Relaxed structures: P63/mmc TiSe(10-10) on Fm-3m Ac(110)

3 cells of TiSe(10-10) on 3 of Ac(110), with [0001] along [1-1-2]; the film is strained by +2.6% and −4.3% in the plane and +0.6% along its normal. The learned potential PET-MAD placed the film on the substrate, for up to three pairs of terminations. DFT then relaxed up to 6 Å on each side of the interface, with the rest of the substrate held and the rest of the film rigid, and the same atoms of each slab alone.

The interface (18 Ac, 24 Se and 24 Ti atoms), relaxed in r2SCAN+rVV10:
66
Lattice="4.0002 5.6572 0 -8.0005 5.6572 0 0 0 35.84" pbc="T T F"
Ac -1.999 2.843 7.053
Ac 2.001 2.843 7.053
Ac -1.999 8.5 7.053
Ac -0.009 0.012 8.889
Ac -4.009 5.669 8.889
Ac -0.009 5.669 8.889
Ac -2.004 2.836 10.829
Ac 1.996 2.836 10.829
Ac -2.004 8.493 10.829
Ac -3.823 5.822 12.63
Ac 3.865 5.468 12.703
Ac 0.04 5.783 12.903
Ac -1.827 2.929 14.684
Ac -6.427 7.531 15.069
Ac -5.277 3.802 15.165
Ac -3.038 6.969 16.503
Ac -4.811 10.123 16.465
Ac 0.137 5.806 16.711
Se -2.002 2.819 17.811
Se 0.686 0.975 17.943
Se -4.559 4.845 17.992
Ti 0.382 3.3 19.044
Ti -5.114 7.167 19.135
Ti -0.313 8.183 19.106
Ti -2.791 9.956 19.13
Ti -2.21 5.063 19.154
Ti 2.407 6.324 19.197
Se 2.754 3.896 19.872
Se 0.074 5.739 19.923
Se -2.658 7.532 19.863
Se -0.576 1.996 21.004
Se -3.288 3.825 21.013
Se -5.942 5.73 21.016
Ti -6.223 8.111 21.842
Ti -1.645 8.995 21.814
Ti -0.949 4.362 21.872
Ti 3.702 5.262 21.904
Ti -3.596 6.207 21.93
Ti 1.08 7.104 21.885
Se 1.389 4.775 22.942
Se -1.266 6.687 22.94
Se -3.935 8.565 22.937
Se -1.939 2.901 23.94
Se -4.606 4.787 23.94
Se -7.273 6.672 23.94
Ti 0.366 3.336 24.985
Ti -2.301 5.222 24.985
Ti 2.419 6.238 24.984
Ti -4.967 7.107 24.985
Ti -0.248 8.124 24.984
Ti -2.915 10.009 24.984
Se 0.06 5.729 25.796
Se -2.607 7.615 25.796
Se -5.274 9.501 25.796
Se -0.605 1.96 27.085
Se -3.272 3.846 27.085
Se -5.939 5.732 27.085
Ti -0.828 4.476 27.668
Ti -3.495 6.361 27.668
Ti 0.948 6.986 27.662
Ti -6.162 8.247 27.668
Ti -1.719 8.872 27.662
Ti -4.386 10.758 27.662
Se 1.397 4.792 28.979
Se -1.27 6.677 28.979
Se -3.937 8.563 28.979

The strained slab of P63/mmc TiSe(10-10) alone (24 Se and 24 Ti atoms), relaxed in r2SCAN+rVV10:
48
Lattice="4.0002 5.6572 0 -8.0005 5.6572 0 0 0 25.6" pbc="T T F"
Se 0.729 1.05 7.242
Se -1.938 2.936 7.242
Se -4.605 4.822 7.242
Ti 0.297 3.27 8.503
Ti -2.369 5.155 8.503
Ti 2.493 6.373 8.502
Ti -5.036 7.041 8.504
Ti -0.175 8.259 8.502
Ti -2.841 10.145 8.502
Se 2.729 3.878 9.108
Se 0.062 5.764 9.108
Se -2.605 7.65 9.108
Se -0.605 1.992 10.394
Se -3.272 3.878 10.394
Se -5.939 5.763 10.394
Ti 1.757 2.503 11.164
Ti -0.91 4.389 11.163
Ti 3.701 5.253 11.165
Ti -3.578 6.275 11.164
Ti 1.034 7.139 11.166
Ti -1.633 9.024 11.165
Se 1.395 4.82 12.256
Se -1.272 6.706 12.256
Se -3.939 8.592 12.256
Se 0.731 1.048 13.279
Se -1.936 2.934 13.279
Se -4.603 4.82 13.279
Ti 0.369 3.369 14.324
Ti -2.298 5.254 14.324
Ti 2.421 6.271 14.323
Ti -4.965 7.14 14.324
Ti -0.245 8.156 14.323
Ti -2.912 10.042 14.323
Se 2.729 3.876 15.135
Se 0.063 5.762 15.135
Se -2.604 7.648 15.135
Se -0.603 1.993 16.424
Se -3.269 3.879 16.424
Se -5.936 5.764 16.424
Ti 1.841 2.623 17.007
Ti -0.825 4.508 17.007
Ti 3.618 5.133 17.001
Ti -3.492 6.394 17.007
Ti 0.951 7.019 17.001
Ti -1.716 8.905 17.001
Se 1.4 4.824 18.318
Se -1.267 6.71 18.318
Se -3.934 8.596 18.318
